Relaxed surfaces of GeTi7O16 (P1)

Miller indices refer to the conventional cell with roughly a = 5.1 Å, b = 5.4 Å, c = 9.2 Å, alpha = 90.0°, beta = 90.0°, gamma = 90.0°. A slab's termination, or an adsorbate's site, needn't be the most stable one. Unless it was free, the lattice is the bulk crystal's, which may come from another functional.

A (012) slab (3 Ge, 48 O and 21 Ti atoms), relaxed in r2SCAN with the first 24 atoms held:
72
Lattice="5.1304 0 0 -0.0604 14.2076 0 0 0 24.1381" pbc="T T F"
O 2.379 5.077 10.839
O 3.498 1.747 10.914
O 4.163 8.896 10.898
O 0.099 12.245 10.894
Ti 0.734 4.414 11.506
Ti 1.828 11.547 11.521
Ti 1.875 0.79 11.582
O 0.933 2.565 11.62
Ti 0.7 7.924 11.594
O 1.617 9.722 11.629
O 4.949 6.236 11.819
O 2.78 13.362 11.854
O 2.371 7.396 12.299
O 0.188 0.267 12.359
O 4.187 3.94 12.511
Ti 4.42 2.101 12.625
Ti 3.27 5.685 12.561
Ti 3.29 9.237 12.559
O 3.462 11.116 12.557
Ge 4.416 12.8 12.555
O 1.622 4.754 13.228
O 0.844 11.941 13.21
O 2.734 1.475 13.299
O 4.938 8.555 13.268
O 2.304 1.017 7.382
O 4.3 4.687 7.436
O 0.214 8.16 7.411
O 3.37 11.719 7.449
O 1.664 5.579 7.956
O 0.862 12.617 7.963
Ti 0.852 0.348 8.139
O 4.978 2.08 8.14
Ti 1.688 7.493 8.142
Ti 0.573 3.901 8.219
O 2.748 9.171 8.206
Ti 1.96 10.993 8.222
O 2.395 3.281 8.777
Ti 3.263 5.115 8.938
O 0.129 10.33 8.86
O 4.12 14.006 8.929
Ti 3.281 1.58 8.97
O 3.523 6.973 8.991
Ge 4.398 8.682 8.978
Ti 4.406 12.167 8.984
O 1.636 0.562 9.732
O 0.87 7.725 9.744
O 4.939 4.377 9.79
O 2.696 11.505 9.804
O 0.194 2.226 14.303
O 2.358 9.265 14.318
O 4.151 13.088 14.349
O 3.47 5.982 14.401
Ti 1.845 1.514 15.202
Ti 1.821 5.002 15.189
O 0.931 6.716 15.194
Ti 0.667 8.597 15.193
Ti 0.684 12.096 15.204
O 1.579 13.87 15.23
O 4.928 10.377 15.33
O 2.869 3.306 15.373
Ge 4.514 2.688 15.852
Ti 3.113 9.764 15.883
Ti 3.374 13.354 15.918
O 0.118 4.444 15.974
Ti 4.256 6.192 15.996
O 2.382 11.586 15.965
O 3.509 1.07 16.15
O 4.196 8.106 16.182
O 0.804 1.974 16.665
O 1.698 9.005 16.684
O 4.823 12.644 16.707
O 2.788 5.545 16.752

A (001) slab (2 Ge, 32 O and 14 Ti atoms), relaxed in r2SCAN with the first 25 atoms held:
48
Lattice="5.1304 0 0 -0.0105 5.4224 0 0 0 32.6095" pbc="T T F"
O 0.199 0.581 11.608
O 0.16 3.353 11.921
O 2.841 4.827 11.938
Ge 4.476 4.847 12.836
Ti 1.889 3.223 12.851
O 3.523 3.56 13.921
O 0.905 4.611 13.89
O 4.224 0.792 14.08
O 1.678 1.895 14.108
Ti 3.35 2.122 15.131
Ti 0.76 0.496 15.238
O 2.431 0.547 16.117
O 4.998 2.056 16.113
O 2.429 3.254 16.492
O 4.999 4.772 16.496
Ti 0.784 3.176 17.429
Ti 3.32 4.827 17.419
O 4.237 3.46 18.503
O 1.672 4.544 18.529
O 3.548 0.753 18.692
O 0.983 1.833 18.706
Ti 1.924 0.45 19.82
Ti 4.47 2.125 19.774
O 2.783 2.08 20.693
O 0.238 0.55 20.751
O 2.285 3.516 7.333
O 4.863 4.596 7.341
Ti 3.38 4.65 8.336
Ti 0.813 3.443 8.351
O 3.459 0.809 9.493
O 0.895 1.855 9.508
O 4.128 3.482 9.46
O 1.567 4.588 9.494
Ti 4.492 2.069 10.635
Ti 1.941 0.563 10.684
O 2.753 2.104 11.559
O 0.211 3.327 21.06
O 2.896 4.787 21.072
Ti 1.971 3.277 21.983
Ge 4.542 4.755 21.98
O 4.202 0.742 23.106
O 3.528 3.536 23.114
O 0.917 4.574 23.096
O 1.648 1.896 23.166
Ti 3.465 1.894 24.226
Ti 0.896 0.703 24.289
O 2.384 0.751 25.261
O 4.931 1.841 25.263

A (011) slab (3 Ge, 48 O and 21 Ti atoms), relaxed in r2SCAN with the first 29 atoms held:
72
Lattice="5.1304 0 0 -0.0499 10.6451 0 0 0 28.6375" pbc="T T F"
O 4.948 2.053 11.805
O 3.473 4.706 11.974
O 2.791 7.058 12.046
O 3.449 9.815 12.007
Ti 1.825 8.692 12.325
Ge 4.426 6.297 12.524
O 0.855 5.271 12.861
O 0.138 7.944 12.887
O 0.883 10.357 12.942
O 2.379 2.341 13.028
Ti 0.734 1.496 13.441
Ti 4.37 9.589 13.739
O 4.187 0.719 14.235
O 2.684 8.777 14.171
O 4.949 3.115 14.334
O 4.163 5.929 14.335
Ti 0.7 4.783 14.674
Ti 3.27 2.351 14.854
O 1.622 1.253 15.179
O 2.371 4.054 15.168
O 1.617 6.47 15.297
O 0.099 9.095 15.429
Ti 1.828 8.23 15.793
Ti 3.29 5.707 16.016
O 4.938 4.83 16.462
O 3.462 7.483 16.631
O 3.488 1.948 16.664
O 2.78 9.836 16.703
Ti 1.864 0.825 16.981
O 3.015 4.231 7.351
O 3.468 6.974 7.353
Ti 2.176 5.862 7.849
O 0.594 2.501 8.069
Ge 4.508 3.781 8.127
O 0.316 5.271 8.124
O 0.964 7.686 8.17
O 2.288 10.333 8.458
Ti 4.507 6.97 8.92
Ti 0.85 9.42 8.922
O 2.81 5.953 9.533
O 4.148 8.655 9.496
O 4.984 0.369 9.601
O 4.195 3.264 9.786
Ti 0.719 2.072 9.902
Ti 3.258 10.299 10.138
O 2.395 1.332 10.5
O 1.607 9.084 10.517
O 1.628 3.71 10.597
O 0.148 6.342 10.744
Ti 1.81 5.452 11.176
Ti 3.294 2.91 11.449
Ge 4.437 9.057 17.149
O 0.794 7.989 17.502
O 0.182 0.058 17.552
O 0.903 2.461 17.674
O 2.305 5.176 17.671
Ti 0.602 4.219 18.238
Ti 4.5 1.624 18.572
O 2.756 0.876 18.863
O 4.059 8.727 18.942
O 4.133 3.465 19.007
O 4.842 5.857 19.004
Ti 3.028 5.095 19.322
Ti 0.544 7.48 19.432
O 1.462 9.191 19.712
O 1.632 4.11 19.815
O 2.27 6.795 20.049
O 0.184 1.132 20.122
Ti 1.787 0.191 20.263
Ti 3.234 8.467 20.531
O 4.755 7.641 21.057
O 2.953 10.097 21.427

A (010) slab (2 Ge, 32 O and 14 Ti atoms), relaxed in r2SCAN with the first 24 atoms held:
48
Lattice="5.1304 0 0 -0.0394 9.1425 0 0 0 24.5448" pbc="T T F"
O 0.893 4.485 10.062
O 1.588 9.084 10.109
O 2.694 2.5 10.315
O 4.909 7.079 10.276
Ti 3.261 8.061 10.339
Ti 4.381 3.419 10.357
Ti 1.839 1.203 11.432
Ti 0.695 5.767 11.4
O 2.34 6.704 11.475
O 0.11 2.133 11.56
O 4.147 4.694 11.688
O 3.473 0.134 11.772
O 0.855 0.168 12.824
O 1.582 4.672 12.772
O 2.791 2.121 13.033
O 4.91 6.705 12.993
Ge 4.426 1.223 13.057
Ti 3.231 5.783 13.052
Ti 1.825 3.385 14.105
Ti 0.66 7.967 14.136
O 0.138 2.455 14.208
O 2.331 7.088 14.189
O 3.449 4.514 14.404
O 4.124 9.126 14.428
O 0.47 0.175 7.183
O 1.955 4.642 7.187
O 4.794 6.688 7.522
O 2.946 2.093 7.551
Ge 4.436 1.273 7.902
Ti 3.195 5.825 7.852
Ti 1.959 3.375 8.547
Ti 0.521 7.951 8.542
O 2.268 7.163 8.648
O 0.219 2.554 8.694
O 4.164 0.011 9.104
O 3.472 4.565 9.08
O 1.578 0.006 15.419
O 0.923 4.537 15.384
O 2.762 2.595 15.809
O 4.853 7.162 15.751
Ti 3.129 8.064 15.918
Ti 4.515 3.409 15.975
Ti 1.834 1.281 16.639
Ti 0.684 5.853 16.578
O 2.244 6.738 16.917
O 0.25 2.152 16.996
O 3.123 0.166 17.304
O 4.551 4.728 17.291

A (01-2) slab (3 Ge, 48 O and 21 Ti atoms), relaxed in r2SCAN with the first 24 atoms held:
72
Lattice="5.1304 0 0 -0.0184 14.1609 0 0 0 24.1914" pbc="T T F"
O 0.17 5.234 10.851
O 4.179 8.604 10.945
O 2.373 12.369 10.886
O 3.494 1.466 11.008
Ti 1.856 5.912 11.497
Ti 0.702 12.975 11.525
Ti 1.86 2.414 11.607
O 1.614 7.76 11.625
Ti 0.726 9.514 11.582
O 0.876 0.683 11.71
O 2.715 4.104 11.883
O 4.94 11.219 11.864
O 2.371 10.06 12.347
O 0.131 2.915 12.402
Ti 4.402 4.662 12.613
O 3.48 6.408 12.554
O 4.166 13.497 12.601
Ge 4.447 1.183 12.668
Ti 3.262 8.26 12.656
Ti 3.292 11.803 12.656
O 0.914 5.574 13.24
O 2.812 1.779 13.341
O 4.941 8.898 13.325
O 1.62 12.637 13.291
O 2.322 2.302 7.436
O 0.246 9.282 7.413
O 3.449 5.646 7.486
O 4.242 12.826 7.459
O 0.885 4.836 8.034
O 1.616 11.91 7.96
O 4.965 1.233 8.171
Ti 0.849 2.909 8.184
Ti 2.062 6.403 8.195
O 2.706 8.259 8.158
Ti 1.703 9.987 8.154
Ti 0.54 13.538 8.23
O 2.373 0.044 8.823
O 0.13 7.039 8.882
Ti 3.306 1.754 9.026
O 4.181 3.501 9.048
Ti 4.393 8.772 8.988
O 3.485 10.543 8.955
Ti 3.207 12.403 8.994
Ge 4.506 5.324 9.08
O 0.912 9.779 9.745
O 1.636 2.672 9.792
O 2.833 5.932 9.838
O 4.914 13.072 9.816
O 0.175 1.072 14.325
O 4.172 4.398 14.437
O 2.342 8.193 14.39
O 3.438 11.385 14.436
Ti 1.91 1.755 15.154
O 1.608 3.613 15.183
Ti 0.725 5.342 15.223
Ti 0.627 8.772 15.181
O 0.812 10.687 15.316
Ti 1.883 12.431 15.27
O 4.902 7.066 15.382
O 2.726 14.127 15.391
Ti 4.572 0.594 15.937
Ti 3.398 4.16 16.038
Ti 3.086 7.752 16.01
Ge 4.33 11.213 15.97
O 0.116 12.909 16.047
O 2.385 5.864 16.061
O 3.47 2.245 16.21
O 4.158 9.348 16.239
O 0.851 1.344 16.687
O 4.879 4.804 16.781
O 1.641 8.406 16.755
O 2.877 11.831 16.766
